Relaxed point defects in HgCd3O4 (Pmn21)

Each is one defect in a periodic cell, named by the atoms that it adds and removes. Nearby atoms may have rearranged, and its site needn't be the most stable one. Unless it was free, the lattice is the bulk crystal's, which may come from another functional.

One O vacancy (Cd24Hg8O31, charge +2), relaxed in r2SCAN:
63
Lattice="7.3596 6.3741 -5.655 7.3596 -6.3741 -5.655 -7.3596 6.3741 -5.655" pbc="T T T"
Cd 7.288 5.309 -14.131
Hg 3.692 5.376 -14.093
O 9.119 4.262 -13.554
O 5.512 4.239 -13.5
O 3.694 7.512 -13.532
Cd 3.679 1.039 -11.39
Cd 1.898 4.27 -11.393
Cd 11.025 1.083 -11.288
Cd 5.476 4.265 -11.285
Cd 9.213 4.275 -11.342
Cd 3.673 7.411 -11.313
Cd 1.865 10.634 -11.258
Hg 7.385 1.117 -11.232
O 5.448 2.144 -10.761
O 1.882 2.168 -10.751
O 9.257 2.187 -10.689
O 0.054 5.248 -10.725
O 7.352 5.236 -10.709
O 3.661 5.322 -10.655
O 1.884 8.514 -10.73
O -0.001 11.629 -10.694
Cd 1.839 1.708 -8.639
Cd 5.507 2.048 -8.563
Cd -0.322 5.531 -8.618
Cd 7.358 -1.014 -8.498
Cd -1.829 2.121 -8.529
Cd 9.201 2.125 -8.476
Cd 7.43 5.262 -8.503
Cd -1.866 8.536 -8.456
Cd 1.774 8.543 -8.536
Hg 3.684 -1.128 -8.449
Hg 4.18 5.612 -8.379
O 9.162 -2.183 -7.999
O 7.361 1.077 -7.968
O 5.595 -2.11 -7.876
O -0.031 1.06 -7.909
O 5.592 4.135 -7.893
O -1.771 4.195 -7.861
O -3.683 7.445 -7.939
O -0.008 7.484 -7.903
O 3.626 7.579 -7.884
O 3.694 1.109 -7.834
O 9.172 4.197 -7.81
Hg 7.328 -5.342 -5.67
Cd 5.54 -2.118 -5.673
Hg 7.356 1.105 -5.675
Hg -0.068 1.043 -5.577
Cd 3.678 1.038 -5.62
Cd 5.541 4.205 -5.642
Cd -1.85 4.262 -5.649
Cd 1.88 4.245 -5.232
O 3.715 5.323 -5.199
O 5.483 -4.218 -5.083
O 3.705 -1.08 -5.119
O 1.86 2.121 -5.073
O -3.668 5.339 -5.097
O 0.013 5.273 -5.1
O 5.475 2.122 -5.015
O -1.916 2.166 -5.035
Hg 3.638 -1.12 -2.823
Cd 1.798 2.034 -2.818
Cd -1.813 2.19 -2.83
O -0.057 1 -2.322

One Hg vacancy (Cd24Hg7O32, charge -2), relaxed in r2SCAN:
63
Lattice="7.3596 6.3741 -5.655 7.3596 -6.3741 -5.655 -7.3596 6.3741 -5.655" pbc="T T T"
Cd 7.362 5.38 -14.173
Hg 3.686 5.302 -14.109
O 3.73 7.493 -13.561
O 5.572 4.227 -13.519
O 9.152 4.227 -13.519
Cd 3.6 1.053 -11.294
Hg 7.361 1.093 -11.288
Cd 11.121 1.053 -11.295
Cd 1.811 4.245 -11.288
Cd 5.49 4.227 -11.302
Cd 9.229 4.228 -11.302
Cd 3.733 7.424 -11.344
Hg 0 7.582 -11.276
Cd 1.854 10.667 -11.29
O 3.675 5.326 -10.781
O 5.456 2.112 -10.717
O 9.264 2.112 -10.716
O 1.933 2.213 -10.691
O 7.359 5.124 -10.672
O 0 5.36 -10.749
O 1.94 8.516 -10.723
O 0 11.457 -10.641
Cd -1.728 2.073 -8.564
Cd 1.733 2.073 -8.562
Hg 3.678 -1.074 -8.456
Cd 7.362 -1.03 -8.48
Cd 5.493 2.103 -8.499
Cd 9.231 2.105 -8.499
Hg -3.646 5.291 -8.461
Cd 0.002 5.348 -8.532
Hg 3.649 5.29 -8.463
Cd -1.84 8.513 -8.506
Cd 1.845 8.513 -8.505
Cd 7.361 5.269 -8.422
O 7.362 1.089 -7.964
O 0.002 7.455 -7.969
O 5.576 -2.128 -7.863
O 9.149 -2.128 -7.864
O 3.635 1.117 -7.906
O -1.753 4.202 -7.901
O 1.757 4.202 -7.899
O 5.535 4.197 -7.865
O 9.188 4.199 -7.863
O -3.658 7.476 -7.869
O 3.663 7.475 -7.87
O 0.002 1.036 -7.713
Cd 3.627 1.049 -5.689
Cd -1.821 4.248 -5.685
Cd 1.824 4.248 -5.683
Cd 5.549 -2.129 -5.632
Cd 5.506 4.293 -5.637
Hg 0 1.024 -5.39
O 3.684 -1.049 -5.124
O 5.419 2.143 -5.069
O -3.643 5.312 -5.127
O 3.644 5.312 -5.124
O 5.431 -4.163 -5.039
O -1.937 2.205 -5.003
O 1.936 2.203 -5.004
O 0.001 5.278 -5.046
O 0.003 1.029 -2.845
Cd -1.835 2.124 -2.755
Cd 1.84 2.124 -2.755

One Cd vacancy (Cd23Hg8O32, charge -2), loosely relaxed in r2SCAN:
63
Lattice="7.3596 6.3741 -5.655 7.3596 -6.3741 -5.655 -7.3596 6.3741 -5.655" pbc="T T T"
Cd 7.382 5.18 -14.094
Hg 3.767 5.362 -14.062
O 9.207 4.104 -13.569
O 5.536 4.139 -13.499
O 3.595 7.52 -13.491
Cd 11.079 1.007 -11.399
O 1.888 2.186 -11.405
Cd 3.721 1.059 -11.285
Hg 7.359 1.065 -11.32
Cd 9.227 4.223 -11.335
Cd 1.859 4.344 -11.337
Cd 5.568 4.322 -11.281
Hg 0.036 7.437 -11.274
Cd 3.805 7.418 -11.276
Cd 1.84 10.617 -11.318
Hg 0.022 1.089 -11.11
O 7.437 5.324 -10.822
O 9.286 2.111 -10.737
O 5.498 2.188 -10.699
O -0.034 5.245 -10.699
O 3.701 5.312 -10.717
O 1.941 8.502 -10.736
O 0.01 11.618 -10.652
Cd 7.377 5.432 -8.638
Cd 7.251 -1.053 -8.458
Cd 9.135 2.099 -8.517
Cd 5.493 2.152 -8.474
Cd -0.036 5.283 -8.467
Cd 1.933 8.374 -8.513
Cd -1.811 8.457 -8.53
Hg 3.553 -0.886 -8.378
Cd -1.921 2.183 -8.443
Hg 3.557 5.008 -8.365
O 0.033 7.433 -7.985
O 5.473 -2.189 -7.91
O 9.144 -2.002 -7.949
O 7.318 1.065 -7.934
O 9.064 4.198 -7.884
O -1.865 4.271 -7.852
O 5.627 4.284 -7.948
O -3.607 7.439 -7.901
O 3.759 7.368 -7.942
O -0.41 0.802 -7.84
O 3.73 1.158 -7.783
O 1.687 4.306 -7.669
Hg 0.439 1.322 -6.043
Cd 5.485 -2.144 -5.706
Cd 5.546 4.288 -5.723
Cd 3.66 1.098 -5.606
Cd -1.895 4.246 -5.619
Cd 1.831 4.255 -5.49
O 3.679 -1.05 -5.121
O -1.756 2.143 -5.126
O 5.502 2.187 -5.091
O -3.718 5.328 -5.088
O 3.72 5.298 -5.088
O 5.441 -4.223 -5
O -0.058 5.288 -5.022
O 1.89 2.15 -4.757
Cd -1.8 2.085 -2.926
Hg 3.563 -1.072 -2.796
Cd 1.815 2.15 -2.487
O -0.056 1.042 -2.185

One interstitial O atom (Cd24Hg8O33, charge -2), relaxed in r2SCAN:
65
Lattice="7.3596 6.3741 -5.655 7.3596 -6.3741 -5.655 -7.3596 6.3741 -5.655" pbc="T T T"
Cd 7.459 5.311 -14.247
Hg 3.719 5.328 -13.994
O 5.761 4.057 -13.826
O 9.144 4.08 -13.558
O 3.651 7.704 -13.502
O 3.887 5.247 -11.81
Cd 5.689 4.109 -11.593
Cd 1.834 10.788 -11.395
Hg 7.339 0.985 -11.287
Cd 3.698 1.142 -11.293
Hg 0.023 1.269 -11.284
Cd 9.152 4.197 -11.342
Cd 1.881 4.425 -11.287
Cd 3.534 7.374 -11.276
Hg 0.093 7.385 -11.21
Cd 11.007 1.044 -11.148
O -0.181 5.229 -10.811
O 1.794 8.729 -10.788
O -0.027 11.781 -10.819
O 1.926 2.279 -10.658
O 7.328 5.233 -10.691
O 9.17 2.137 -10.641
O 5.497 2.178 -10.61
O 2.273 6.131 -9.69
Cd 0.265 5.298 -8.584
Hg 3.798 5.261 -8.595
Cd -1.818 8.331 -8.621
Cd 1.91 8.288 -8.561
Hg 3.578 -1.125 -8.49
Cd 7.277 5.351 -8.477
Cd 7.306 -1.004 -8.363
Cd -1.794 2.147 -8.367
Cd 1.821 2.138 -8.434
Cd 5.487 2.162 -8.393
Cd 9.141 2.198 -8.427
Hg -3.56 5.221 -8.428
O 9.131 4.349 -7.955
O 9.017 -2.203 -7.856
O 5.491 -2.129 -7.9
O 0.023 1 -7.913
O 3.661 1.061 -7.917
O 7.321 1.125 -7.909
O -1.631 4.295 -7.866
O -3.671 7.448 -7.857
O -0.008 7.382 -7.898
O 5.457 4.296 -7.752
O 1.822 4.111 -7.615
O 3.757 7.568 -7.638
Cd 5.366 -2.174 -5.689
Cd 3.62 1.011 -5.693
Cd -1.846 4.245 -5.651
Hg -0.085 1.065 -5.582
Cd 1.817 4.216 -5.463
Cd 5.489 4.275 -5.475
O 5.43 2.115 -5.193
O -3.659 5.385 -5.162
O 3.576 -1.077 -5.096
O -1.989 2.133 -5.041
O 1.843 2.062 -4.985
O 5.459 -4.217 -4.929
O -0.047 5.236 -4.927
O 3.638 5.311 -4.859
Cd -1.864 2.131 -2.813
Cd 1.848 2.106 -2.763
O -0.026 1.072 -2.285

One interstitial O atom (Cd24Hg8O33, charge -1, atomic moments summing to 0.9 μB), loosely relaxed in r2SCAN:
65
Lattice="7.3596 6.3741 -5.655 7.3596 -6.3741 -5.655 -7.3596 6.3741 -5.655" pbc="T T T"
Cd 7.469 5.321 -14.235
Hg 3.743 5.303 -13.976
O 5.706 4.102 -13.812
O 9.132 4.074 -13.552
O 3.651 7.602 -13.529
O 3.862 5.243 -11.847
Cd 5.697 4.108 -11.547
Cd 1.827 10.795 -11.391
Hg 7.351 0.978 -11.296
Cd 3.689 1.129 -11.277
Hg 0.011 1.263 -11.276
Cd 9.154 4.199 -11.332
Cd 1.842 4.405 -11.28
Cd 3.53 7.397 -11.273
Cd 11.003 1.043 -11.159
Hg 0.073 7.398 -11.209
O -0.185 5.232 -10.812
O 1.796 8.726 -10.796
O -0.035 11.775 -10.798
O 1.917 2.276 -10.656
O 7.328 5.249 -10.693
O 9.173 2.134 -10.64
O 5.499 2.169 -10.622
O 2.311 6.107 -9.745
Hg 3.815 5.249 -8.606
Cd 0.25 5.302 -8.587
Cd -1.825 8.338 -8.606
Cd 1.919 8.294 -8.572
Hg 3.579 -1.12 -8.48
Cd 7.302 5.356 -8.476
Cd 7.301 -1.01 -8.367
Cd -1.803 2.15 -8.374
Cd 1.815 2.149 -8.424
Cd 5.495 2.148 -8.401
Cd 9.143 2.183 -8.429
Hg -3.561 5.241 -8.432
O 9.146 4.327 -7.95
O 9.082 -2.165 -7.882
O 5.498 -2.142 -7.896
O 0.012 1.008 -7.909
O 3.658 1.067 -7.917
O 7.328 1.112 -7.9
O -1.641 4.289 -7.862
O -0.004 7.398 -7.918
O 5.475 4.29 -7.764
O -3.673 7.464 -7.842
O 3.747 7.532 -7.653
O 1.83 4.141 -7.631
Cd 5.356 -2.172 -5.685
Cd 3.623 1.018 -5.694
Hg -0.07 1.088 -5.58
Cd -1.846 4.249 -5.644
Cd 1.823 4.228 -5.478
Cd 5.488 4.281 -5.496
O 5.427 2.131 -5.167
O 3.573 -1.067 -5.093
O -3.663 5.375 -5.147
O -1.994 2.128 -5.049
O 1.853 2.083 -4.985
O 5.447 -4.219 -4.931
O -0.041 5.235 -4.927
O 3.644 5.314 -4.806
Cd -1.874 2.121 -2.816
Cd 1.847 2.106 -2.769
O -0.022 1.082 -2.28

One interstitial Hg atom (Cd24Hg9O32, charge +2), loosely relaxed in r2SCAN:
65
Lattice="7.3596 6.3741 -5.655 7.3596 -6.3741 -5.655 -7.3596 6.3741 -5.655" pbc="T T T"
Cd 7.295 5.192 -13.824
O 3.706 7.498 -13.754
O 9.212 4.196 -13.526
O 5.432 4.205 -13.445
Cd 3.65 7.268 -11.557
Hg 7.381 1 -11.259
Cd 3.885 1.091 -11.334
Cd 1.779 4.242 -11.275
Cd 9.19 4.305 -11.313
Cd 1.95 10.414 -11.285
Cd 10.963 1.115 -11.165
Cd 5.43 4.247 -11.228
Hg 0.055 7.54 -11.229
O -0.049 5.297 -10.79
O 7.302 5.317 -10.818
O 9.177 2.226 -10.711
O 3.601 5.285 -10.706
O 5.576 2.182 -10.604
O 2.036 8.381 -10.591
Hg 0.964 0.485 -10.529
O 2.076 2.184 -10.527
O 0.077 11.407 -10.49
Cd 7.355 5.331 -8.595
Cd -0.009 5.385 -8.582
Hg 10.92 -1.118 -8.454
Cd 9.169 2.145 -8.507
Cd -1.815 8.508 -8.473
Cd 7.257 -1.06 -8.38
Hg 3.622 -0.947 -8.437
Cd -1.708 2.105 -8.377
Cd 5.622 2.191 -8.401
Hg -3.768 5.3 -8.384
Hg 3.703 5.451 -8.405
Cd 1.877 8.443 -8.372
Cd 1.964 2.287 -8.211
O 0.154 1.013 -8.05
O -1.8 4.268 -8.028
O 7.402 1.048 -7.876
O -3.683 7.51 -7.871
O 0.002 7.456 -7.91
O 5.475 -2.22 -7.836
O 9.065 -2.192 -7.827
O 3.782 1.164 -7.821
O 9.07 4.234 -7.815
O 5.585 4.314 -7.847
O 1.789 4.393 -7.844
O 3.831 7.602 -7.762
Hg 6.465 -4.668 -6.619
Cd -1.865 4.39 -5.834
Cd 5.371 -1.915 -5.604
Hg 0.077 1.126 -5.63
Cd 3.746 1.145 -5.605
Cd 5.508 4.332 -5.646
Cd 1.809 4.405 -5.627
O -1.941 2.182 -5.526
O 1.913 2.264 -5.154
O -3.712 5.346 -5.123
O 3.69 5.374 -5.107
O 5.44 -4.081 -4.974
O 3.557 -0.929 -5.034
O 5.531 2.236 -5.024
O -0.079 5.241 -4.947
Cd -2.199 2.378 -3.415
Cd 1.907 2.157 -2.934
O -0.099 1.179 -2.748

One interstitial Cd atom (Cd25Hg8O32, charge +2), relaxed in r2SCAN:
65
Lattice="7.3596 6.3741 -5.655 7.3596 -6.3741 -5.655 -7.3596 6.3741 -5.655" pbc="T T T"
Cd 7.003 5.324 -14.009
O 9.112 4.412 -13.607
O 5.36 4.142 -13.479
O 3.734 7.531 -13.534
Cd 3.803 1.128 -11.577
Cd 1.8 10.522 -11.544
Hg 7.338 1.087 -11.252
Cd 11.077 1.113 -11.315
Cd 5.425 4.226 -11.262
Cd 9.117 4.296 -11.26
Hg 0.006 7.383 -11.307
Cd 3.664 7.426 -11.313
Cd 1.884 4.147 -11.221
O 9.248 2.181 -10.787
O 7.269 5.346 -10.844
O 3.638 5.335 -10.711
O 1.874 8.528 -10.714
O 1.973 2.01 -10.558
O 5.459 2.147 -10.641
O 0.102 5.258 -10.604
O 0.16 11.714 -10.576
Cd 2.089 -0.043 -9.416
Cd -1.854 8.508 -8.664
Cd 9.213 2.068 -8.567
Cd 7.317 5.272 -8.617
Cd 7.452 -1.001 -8.46
Cd 1.771 8.553 -8.514
Hg 10.869 -0.998 -8.416
Cd 5.418 2.037 -8.429
Cd -1.722 2.119 -8.388
Cd -0.008 5.448 -8.391
Hg 3.856 5.517 -8.416
Cd 1.929 2.51 -8.251
O 0.209 1.051 -8.067
O 9.137 4.204 -8.077
O -3.677 7.445 -8.091
Hg 3.841 -1.798 -7.972
O 3.532 0.981 -7.966
O 7.352 1.1 -7.961
O 5.565 4.189 -7.871
O -0.047 7.566 -7.913
O 3.696 7.701 -7.879
O 9.137 -2.245 -7.789
O -1.748 4.241 -7.828
O 1.879 4.554 -7.779
O 5.81 -2.26 -7.736
Hg 7.328 -5.19 -5.747
Cd 3.683 1.015 -5.732
Hg 0.025 1.175 -5.697
Cd 5.629 4.335 -5.651
Cd -1.939 4.352 -5.598
Cd 1.907 4.425 -5.57
Cd 5.631 -2.131 -5.444
O 3.697 -1.113 -5.231
O 1.926 2.246 -5.208
O 5.479 2.182 -5.218
O -3.834 5.393 -5.205
O -1.891 2.2 -5.117
O 3.801 5.389 -5.062
O -0.035 5.272 -5.01
O 5.513 -4.24 -4.945
Cd 1.853 2.115 -2.987
Hg 3.722 -1.148 -2.861
Cd -1.713 2.037 -2.929
O 0.087 0.986 -2.334

O in place of one Hg atom (Cd24Hg7O33, charge -2), loosely relaxed in r2SCAN:
64
Lattice="7.3596 6.3741 -5.655 7.3596 -6.3741 -5.655 -7.3596 6.3741 -5.655" pbc="T T T"
Cd 7.374 5.346 -14.069
Hg 3.688 5.31 -14.037
O 5.562 4.202 -13.498
O 9.181 4.202 -13.472
O 3.744 7.496 -13.512
Cd 10.89 0.938 -11.376
Cd 3.609 1.064 -11.323
Hg 7.29 1.126 -11.303
Cd 1.778 4.195 -11.282
Cd 5.487 4.214 -11.283
Cd 9.285 4.215 -11.258
Cd 3.754 7.432 -11.282
Hg 0.022 7.544 -11.261
Cd 1.841 10.703 -11.322
O 3.652 5.308 -10.824
O 1.942 8.547 -10.771
O 5.431 2.119 -10.652
O 9.196 2.11 -10.656
O 7.379 5.108 -10.74
O 0.022 5.352 -10.665
O 1.968 2.193 -10.635
O 0.022 11.419 -10.535
Cd 7.415 -1.019 -8.564
Cd -1.823 8.517 -8.553
Cd 1.843 8.525 -8.561
Hg 3.623 -1.069 -8.54
Cd -1.72 2.06 -8.491
Cd 1.758 2.065 -8.512
Cd 7.387 5.248 -8.489
Hg 3.701 5.263 -8.516
Cd 5.5 2.081 -8.436
Cd 9.242 2.105 -8.44
Hg -3.564 5.263 -8.424
Cd 0.023 5.34 -8.448
O 5.571 -2.037 -8.012
O 0.012 7.467 -7.973
O 9.146 -2.15 -7.86
O 3.643 1.095 -7.875
O 7.381 1.071 -7.945
O 1.805 4.202 -7.901
O 5.573 4.197 -7.856
O 9.218 4.218 -7.888
O 3.625 7.444 -7.906
O -3.622 7.467 -7.891
O -1.708 4.16 -7.819
O 0.004 1.034 -7.688
O 6.139 -4.29 -5.944
Cd 5.606 -1.992 -5.798
Cd 3.65 1.015 -5.667
Cd 1.875 4.219 -5.694
Cd -1.794 4.206 -5.587
Cd 5.552 4.313 -5.63
Hg -0.029 1.044 -5.365
O -3.63 5.316 -5.205
O 3.74 -1.071 -5.089
O 5.441 2.146 -5.11
O 0.056 5.293 -5.126
O 3.68 5.273 -5.06
O 1.959 2.182 -5.037
O 5.006 -4.023 -4.922
O -1.957 2.194 -4.848
O 0.074 0.996 -2.934
Cd 1.88 2.112 -2.792
Cd -1.764 2.095 -2.57

O in place of one Hg atom (Cd24Hg7O33, charge -1, atomic moments summing to 0.9 μB), loosely relaxed in r2SCAN:
64
Lattice="7.3596 6.3741 -5.655 7.3596 -6.3741 -5.655 -7.3596 6.3741 -5.655" pbc="T T T"
Cd 7.373 5.377 -14.21
Hg 3.671 5.239 -14.048
O 5.602 4.223 -13.533
O 9.153 4.225 -13.501
O 3.736 7.449 -13.54
Cd 10.868 0.8 -11.438
Cd 3.582 1.092 -11.311
Hg 7.324 1.2 -11.272
Cd 1.776 4.203 -11.263
Cd 5.512 4.229 -11.322
Cd 9.237 4.215 -11.292
Cd 3.732 7.387 -11.295
Hg 0.068 7.695 -11.285
Cd 1.861 10.716 -11.316
O 3.663 5.281 -10.808
O 5.422 2.126 -10.679
O 9.316 2.097 -10.701
O 1.847 2.152 -10.71
O 0.076 5.453 -10.687
O 1.994 8.574 -10.733
O -0.001 11.5 -10.681
O 7.372 5.05 -10.606
Cd 7.416 -0.995 -8.578
Cd 1.749 2.052 -8.571
Hg 3.601 -1.04 -8.517
Cd 5.502 2.087 -8.464
Cd 9.263 2.096 -8.481
Hg 3.689 5.202 -8.513
Cd 0.041 5.391 -8.477
Cd -1.814 8.507 -8.516
Cd 1.873 8.528 -8.526
Hg -3.643 5.322 -8.417
Cd 7.361 5.252 -8.36
Cd -1.727 2.098 -8.181
O 5.577 -2.055 -7.976
O 7.386 1.092 -7.962
O 3.643 1.114 -7.869
O -1.729 4.239 -7.898
O 1.777 4.183 -7.919
O 9.218 4.19 -7.879
O 3.691 7.446 -7.934
O -3.642 7.496 -7.879
O 0.042 7.495 -7.935
O 9.112 -2.141 -7.835
O 5.543 4.176 -7.814
O 0.058 0.994 -7.664
O 6.101 -4.028 -5.822
Cd 5.628 -1.745 -5.805
Cd 3.61 1.022 -5.66
Cd 1.8 4.144 -5.709
Cd 5.515 4.244 -5.593
Cd -1.793 4.297 -5.642
Hg 0.016 0.94 -5.341
O -3.629 5.347 -5.159
O 3.714 -1.104 -5.1
O 5.435 2.076 -5.075
O -1.91 2.21 -5.078
O 3.622 5.171 -5.057
O 0.058 5.337 -5.133
O 1.932 2.147 -4.954
O 5.388 -4.63 -4.848
O -0.011 1.005 -2.852
Cd -1.821 2.163 -2.787
Cd 1.816 2.11 -2.711

O in place of one Hg atom (Cd24Hg7O33, charge +1, atomic moments summing to 0.9 μB), loosely relaxed in r2SCAN:
64
Lattice="7.3596 6.3741 -5.655 7.3596 -6.3741 -5.655 -7.3596 6.3741 -5.655" pbc="T T T"
Cd 7.355 5.323 -14.226
Hg 3.653 5.209 -14.11
O 5.565 4.199 -13.554
O 9.149 4.198 -13.558
O 3.715 7.43 -13.633
Cd 3.905 0.885 -11.4
Cd 5.476 4.205 -11.354
Cd 9.216 4.206 -11.357
Cd 3.664 7.285 -11.398
Cd 11.252 1.05 -11.257
Cd 1.724 4.288 -11.299
Hg 0.027 7.696 -11.284
Cd 1.847 10.595 -11.254
Hg 7.49 1.126 -11.244
O -0.243 1.721 -10.989
O 3.612 5.187 -10.771
O -0.03 5.444 -10.77
O 5.493 2.109 -10.71
O 9.431 2.118 -10.716
O 7.348 5.031 -10.657
O 1.991 8.455 -10.664
O 0.011 11.5 -10.697
O 0.781 2.416 -10.326
Cd 0.004 5.376 -8.56
Cd 7.37 -1.025 -8.455
Cd 5.522 2.124 -8.49
Cd 9.231 2.111 -8.501
Cd -1.805 8.478 -8.517
Hg 3.681 -1.132 -8.432
Cd 7.368 5.245 -8.402
Hg 3.718 5.358 -8.443
Cd 1.899 8.451 -8.445
Cd -1.757 2.109 -8.177
Cd 1.731 2.108 -8.148
O 3.642 1.095 -8.032
O 7.375 1.089 -7.967
O 1.797 4.267 -7.969
O 5.6 -2.19 -7.857
O -1.771 4.27 -7.914
O -3.709 7.517 -7.881
O 0.023 7.456 -7.898
O 9.115 -2.228 -7.836
O 5.541 4.206 -7.849
O 9.183 4.19 -7.826
O 3.8 7.524 -7.804
O -0.016 0.922 -7.591
Cd 3.689 0.985 -5.777
Cd 5.554 -2.017 -5.658
Cd -1.787 4.273 -5.679
Cd 1.857 4.371 -5.73
Cd 5.526 4.253 -5.626
Hg 0.005 0.889 -5.402
O -1.952 2.142 -5.271
O 1.935 2.214 -5.331
O 3.673 -1.093 -5.127
O 5.401 2.106 -5.071
O -3.658 5.263 -5.101
O 3.701 5.34 -5.109
O 0.013 5.298 -5.02
O 5.799 -4.158 -4.866
O 0.036 1.023 -3.167
Cd 1.909 2.158 -3.057
Cd -1.833 2.163 -3.006
Hg 3.648 -1.092 -2.81

O in place of one Cd atom (Cd23Hg8O33, charge -2), loosely relaxed in r2SCAN:
64
Lattice="7.3596 6.3741 -5.655 7.3596 -6.3741 -5.655 -7.3596 6.3741 -5.655" pbc="T T T"
Cd 7.415 5.156 -14.145
O 9.351 4.302 -13.702
O 5.486 4.313 -13.621
O 3.642 7.628 -13.469
Hg 7.381 0.713 -11.581
Cd 9.26 4.151 -11.483
Cd 11.053 1.074 -11.391
Cd 5.629 4.125 -11.417
Hg 0.045 1.033 -11.274
Cd 3.656 1.027 -11.321
Cd 2.016 4.238 -11.334
Cd 3.685 7.435 -11.253
Cd 1.894 10.603 -11.217
Hg -0.147 7.434 -11.14
O 7.442 5.195 -10.76
O 3.852 5.312 -10.81
O 5.454 2.084 -10.742
O 9.292 2.127 -10.709
O 1.886 2.165 -10.665
O 1.858 8.485 -10.688
O 0.01 11.602 -10.729
O -1.597 4.975 -8.671
Cd 5.523 2.171 -8.567
Hg 11.005 -0.902 -8.47
Cd -1.795 1.963 -8.532
Cd 9.116 2.143 -8.545
Hg 3.571 5.19 -8.509
Cd 7.352 5.325 -8.548
Cd 1.927 8.5 -8.487
Hg 3.906 -0.898 -8.376
Cd 1.716 2.213 -8.431
Cd -1.935 8.49 -8.405
Cd 7.412 -1.003 -8.138
O 0.03 0.91 -7.968
O 3.737 7.432 -7.958
O 9.274 -2.203 -7.941
O 3.641 1.243 -7.885
O 7.319 1.182 -7.876
O 5.594 4.263 -7.885
O -3.728 7.414 -7.886
O 5.568 -2.201 -7.786
O 1.819 4.245 -7.774
O 9.135 4.262 -7.808
O -1.216 3.917 -7.705
O 0.02 8.402 -7.509
O 7.515 -1.064 -5.777
Hg -0.045 0.997 -5.65
Cd 3.634 1.077 -5.663
Cd 5.486 4.286 -5.684
Cd -1.758 4.302 -5.593
Cd 1.798 4.3 -5.611
Cd 5.601 -2.053 -5.444
O 3.655 -1.039 -5.23
O 5.503 -4.234 -5.068
O 1.821 2.163 -5.084
O -3.62 5.289 -5.117
O 3.674 5.351 -5.127
O -1.859 2.176 -5.039
O 5.411 2.205 -4.971
O 0.023 5.341 -4.765
Cd 1.844 2.089 -2.87
Hg 3.618 -1.268 -2.817
Cd -1.797 2.131 -2.808
O 0.022 1.04 -2.291

O in place of one Cd atom (Cd23Hg8O33, charge -1, atomic moments summing to 0.9 μB), loosely relaxed in r2SCAN:
64
Lattice="7.3596 6.3741 -5.655 7.3596 -6.3741 -5.655 -7.3596 6.3741 -5.655" pbc="T T T"
Cd 7.438 5.172 -14.17
O 9.354 4.303 -13.674
O 5.521 4.343 -13.599
O 3.692 7.606 -13.453
Hg 7.414 0.668 -11.617
Cd 9.203 4.106 -11.476
Cd 11.1 1.032 -11.405
Cd 5.578 4.157 -11.393
Hg 0.086 1.008 -11.286
Cd 3.691 1.081 -11.26
Cd 1.927 4.291 -11.278
Cd 1.899 10.584 -11.274
Cd 3.752 7.41 -11.247
Hg -0.01 7.471 -11.112
O 5.521 2.093 -10.757
O 3.797 5.298 -10.756
O 9.334 2.084 -10.743
O 1.887 2.187 -10.678
O 7.423 5.172 -10.72
O 1.94 8.492 -10.663
O 0.013 11.58 -10.75
O 7.396 -1.026 -10.398
O -1.655 4.954 -8.652
Cd 9.175 2.082 -8.587
Cd 5.595 2.177 -8.588
Hg 11.006 -0.925 -8.469
Cd -1.759 1.872 -8.548
Cd 1.764 2.215 -8.453
Hg 3.457 5.154 -8.452
Cd 7.295 5.254 -8.504
Cd 2.016 8.504 -8.469
Hg 3.869 -0.893 -8.42
Cd -1.863 8.543 -8.434
Cd 7.374 -0.969 -8.109
O 3.8 7.386 -7.967
O 5.539 -2.229 -7.875
O 9.247 -2.138 -7.885
O 0.078 0.925 -7.947
O 3.685 1.248 -7.932
O 5.497 4.256 -7.875
O 7.362 1.203 -7.833
O 9.127 4.172 -7.845
O 1.639 4.257 -7.779
O -3.69 7.538 -7.846
O -1.436 4.002 -7.721
O 0.082 8.326 -7.559
O 7.393 -1.07 -5.731
Cd 3.686 1.086 -5.727
Cd 5.486 4.244 -5.673
Hg 0.058 0.953 -5.627
Cd 1.799 4.285 -5.604
Cd 5.506 -2.111 -5.547
Cd -1.772 4.306 -5.414
O 3.609 -1.042 -5.181
O -3.651 5.322 -5.17
O 5.532 -4.253 -5.063
O -1.785 2.162 -5.084
O 1.887 2.155 -5.061
O 3.675 5.317 -5.119
O 5.442 2.159 -4.978
Hg 3.237 -0.831 -2.947
Cd -1.736 2.069 -2.843
Cd 1.824 2.189 -2.85
O 0.086 0.992 -2.304
